Relaxed structures: amorphous Si69Al17Ca14 oxide

A learned potential made each cell by melting and quenching, and DFT then relaxed it at 0 K.

A cell of the glass, with its volume free (Al6Ca5O64Si25), relaxed in r2SCAN+rVV10:
100
Lattice="11.207 0 0 0 11.207 0 0 0 11.207" pbc="T T T"
Si 0.716 1.12 0.03
O 8.968 3.222 0.038
O 6.952 9.472 0.106
O 5.809 4.892 0.32
O 4.995 7.408 0.434
O 8.49 0.668 0.6
Si 10.399 3.696 0.63
Si 5.353 3.36 0.737
O 6.614 2.379 0.814
O 0.701 6.598 0.773
O 0.086 2.336 0.947
O 4.355 10.09 0.966
O 0.428 11.064 1.031
Si 5.843 6.294 1.171
Al 7.839 10.41 1.208
O 7.415 6.707 1.329
Si 10.68 9.819 1.297
O 10.392 4.42 2.035
O 4.657 3.428 2.187
Si 0.151 7.154 2.196
O 0.408 8.789 2.177
O 9.316 10.006 2.182
O 9.747 7.206 2.435
Si 4.78 10.334 2.452
O 6.558 10.488 2.622
O 5.366 5.893 2.686
Si 8.213 6.824 2.709
O 4.113 0.331 3.301
Ca 11.001 2.638 3.267
Si 4.944 4.492 3.403
O 4.904 8.95 3.369
O 8.119 5.522 3.611
O 7.603 8.129 3.568
O 0.771 6.762 3.66
Si 6.458 9.231 3.779
O 2.409 2.345 3.896
O 3.499 4.784 4.104
Ca 10.132 9.215 4.301
O 0.906 4.315 4.447
Si 3.288 1.066 4.487
O 5.949 3.858 4.462
O 10.747 0.271 4.641
O 9.303 3.327 4.659
Si 2.412 3.778 4.71
Si 8.843 4.849 4.9
Si 0.5 5.821 4.99
O 2.174 0.083 5.089
O 6.469 9.979 5.194
O 10.113 5.836 5.297
O 4.213 1.67 5.684
Si 0.7 0.162 5.781
Ca 9.091 1.478 5.866
Al 6.489 3.773 6.114
O 7.79 5.008 6.143
O 9.017 9.05 6.117
O 2.572 3.549 6.289
O 1.341 6.11 6.303
O 0.628 9.905 6.522
Si 5.973 9.696 6.71
O 0.451 1.327 6.864
O 7.273 2.361 6.877
Si 3.826 2.716 6.925
O 5.545 8.133 6.869
O 5.042 3.78 7.106
O 4.669 10.531 7.167
O 2.408 8.216 7.467
Si 8.748 9.765 7.509
O 7.163 10.119 7.691
O 9.531 11.153 7.719
Al 2.236 6.53 7.774
Si 1.452 9.405 7.841
O 9.548 2.613 7.998
O 3.968 6.323 8.144
Ca 8.31 6.226 8.195
Al 10.603 1.241 8.288
O 3.385 2.133 8.322
Si 7.963 2.781 8.338
Si 5.085 7.492 8.304
O 2.43 10.523 8.513
O 7.472 4.255 8.733
O 9.004 8.66 8.719
Si 4.043 10.389 8.659
O 6.332 6.796 9
O 0.384 9.005 8.984
Ca 5.3 4.708 9.216
O 1.537 6.131 9.341
O 4.625 8.874 9.276
O 7.54 1.785 9.565
Si 10.269 8.467 9.699
O 4.57 0.178 9.768
O 11.117 0.979 9.872
O 10.293 6.839 9.879
Al 3.599 1.627 9.979
Si 0.407 5.999 10.454
O 11.142 4.476 10.615
O 4.452 2.99 10.675
O 2.265 1.348 11.015
Si 7.925 1.988 11.136
Al 5.315 9.041 11.085
O 10.137 9.154 11.133

A cell of the glass, with its volume free (Al6Ca5O62Si24), relaxed in r2SCAN+rVV10:
97
Lattice="11.1238 0 0 0 11.1238 0 0 0 11.1238" pbc="T T T"
O 8.074 9.071 0.064
O 10.774 9.965 0.134
Si 0.189 0.364 0.15
O 6.952 3.93 0.18
O 1.81 0.332 0.309
Si 2.502 9.949 0.289
O 4.091 10.193 0.305
Ca 0.038 5.621 0.585
O 6.468 7.138 0.687
O 4.662 1.705 0.95
Al 6.142 5.361 0.912
O 0.752 3.559 1.217
Si 7.326 8.411 1.334
O 10.628 1.135 1.371
O 4.472 5.247 1.429
Ca 6.848 1.976 1.465
Al 3.616 6.796 1.456
O 1.984 9.266 1.652
Ca 3.459 3.273 1.936
Si 10.814 2.632 1.977
O 9.249 3.155 1.988
O 1.904 6.664 1.977
O 6.323 9.454 2.087
O 8.34 7.873 2.447
O 7.073 5.152 2.482
O 10.931 8.115 2.546
O 9.872 5.743 2.639
O 4.257 7.917 2.634
Si 1.428 8.098 2.598
Al 8.709 4.494 2.924
Si 4.99 9.266 3.022
O 4.118 10.675 2.992
O 5.537 3.109 3.115
Si 9.675 7.297 3.111
O 0.139 2.461 3.541
O 2.74 1.866 3.764
Si 6.356 4.3 3.753
O 1.862 8.43 4.112
Si 3.57 0.502 4.191
O 7.841 3.835 4.355
Si 1.426 2.66 4.497
O 1.929 4.23 4.45
O 5.457 9.153 4.58
O 9.529 7.316 4.707
O 5.695 5.328 4.786
O 2.446 10.839 5.038
O 4.896 0.865 5.061
Si 2.087 9.312 5.431
O 0.677 6.347 5.54
O 3.373 6.11 5.584
Si 1.947 5.334 5.694
O 1.037 2.234 5.968
Si 4.908 5.964 6.043
Si 10.223 6.502 5.953
Si 4.956 8.873 6.091
O 7.344 0.755 6.32
O 3.35 8.777 6.275
O 0.774 9.31 6.344
Si 5.706 0.569 6.429
O 9.511 5.169 6.374
O 5.517 7.405 6.504
Ca 8.353 3.43 6.559
O 9.456 10.238 6.588
O 5.468 10.167 6.937
O 1.903 4.644 7.117
O 10.011 7.626 7.168
Si 10.546 9.181 7.169
O 5.202 4.969 7.286
Si 8.485 0.158 7.365
O 5.244 1.742 7.428
Al 1.361 3.053 7.486
O 9.293 1.545 7.739
O 2.646 2.173 8.19
O 11.057 3.246 8.477
Si 4.148 2.039 8.612
O 7.262 4.142 8.686
O 10.705 9.439 8.744
O 7.944 10.626 8.692
Si 5.652 4.599 8.79
Si 10.106 2.131 9.068
O 4.731 3.395 9.324
Ca 8.833 7.382 9.448
O 6.157 8.648 9.441
O 4.274 0.775 9.582
O 10.908 0.996 9.843
O 5.66 5.808 9.847
Al 7.07 10 10.029
O 8.959 2.714 10.072
Si 0.248 8.927 10.149
O 1.85 9.204 10.113
Si 8.105 4.093 10.155
Al 5.285 7.479 10.314
O 8.996 5.388 10.41
O 10.87 7.444 10.418
O 6.432 0.214 10.983
O 3.742 7.479 11.01
Si 4.818 0.484 11.063

A cell of the glass, with its volume free (Al6Ca5O62Si24), relaxed in r2SCAN+rVV10:
97
Lattice="10.9398 0 0 0 10.9398 0 0 0 10.9398" pbc="T T T"
Al 5.466 3.115 0.081
O 10.82 4.728 0.068
O 9.215 8.809 0.07
O 8.229 5.56 0.372
O 0.992 2.285 0.64
Si 3.772 8.059 0.584
Si 8.538 10.187 0.598
O 3.257 6.522 0.815
O 5.356 8.172 0.882
Si 9.64 5.206 1.083
O 2.77 0.484 1.274
Al 2.663 2.362 1.419
O 7.195 9.951 1.459
O 9.699 10.932 1.507
O 2.706 4.203 1.643
O 3.023 8.888 1.719
O 5.88 3.122 1.854
O 9.419 3.84 1.954
O 10.106 6.428 2.003
Si 6.406 8.622 2.016
Si 3.258 5.592 2.166
Si 2.551 10.273 2.376
O 7.47 7.543 2.47
O 0.938 10.074 2.499
O 4.858 5.568 2.608
Si 5.888 4.419 2.9
Si 10.352 10.379 2.92
Al 9.123 7.444 2.966
Al 6.339 1.967 3.225
O 2.703 2.082 3.23
O 7.392 4.829 3.268
Si 8.646 3.73 3.354
O 2.544 6.285 3.437
O 5.644 8.972 3.435
O 9.51 9.105 3.393
O 8.006 2.266 3.519
O 5.62 0.55 3.711
O 3.278 10.303 3.828
O 10.358 0.559 4.057
O 5.426 3.35 4.085
Si 4.842 10.187 4.203
O 9.633 4.256 4.524
O 8.987 6.873 4.648
Si 2.451 2.548 4.726
O 2.038 4.097 4.761
Si 2.048 5.693 4.874
O 0.527 6.184 5.068
Si 9.94 5.702 5.23
Ca 7.517 8.611 5.266
O 1.223 1.82 5.531
Si 10.8 0.945 5.558
O 3.771 2.374 5.746
Si 5.232 3.143 5.73
O 5.055 9.792 5.756
O 6.551 2.339 6.073
O 3 6.088 6.106
O 9.53 1.711 6.209
O 5.181 4.653 6.256
O 0.218 10.559 6.429
O 7.262 10.628 6.631
Al 7.832 1.354 6.712
O 9.624 5.44 6.785
O 7.328 7.265 7.112
Si 4.018 5.389 7.193
Si 5.685 10.388 7.192
O 4.944 0.666 7.836
Ca 9.881 3.432 7.857
Al 8.628 6.328 7.903
O 4.808 6.631 7.884
O 1.711 8.935 7.915
Si 0.754 10.251 7.933
O 3.53 4.208 8.149
Si 6.101 7.517 8.206
O 5.764 9.083 8.17
O 8.149 1.941 8.305
Ca 3.22 1.939 8.447
O 1.474 0.492 8.739
O 8.007 4.944 8.81
O 9.662 7.309 8.85
O 10.343 9.898 8.842
O 2.063 6.461 8.871
O 0.836 3.306 9.133
Si 2.017 7.976 9.207
O 6.753 7.036 9.622
Si 10.174 8.513 9.716
Si 8.156 1.723 9.883
O 3.347 8.517 10.04
Ca 2.556 4.788 10.089
Si 7.155 5.503 10.097
O 8.314 0.158 10.255
O 9.566 2.471 10.316
O 0.773 8.374 10.294
O 5.8 4.749 10.514
O 6.831 2.2 10.576
Si 0.099 3.156 10.552
Ca 0.882 0.073 10.905
O 3.802 2.616 10.87
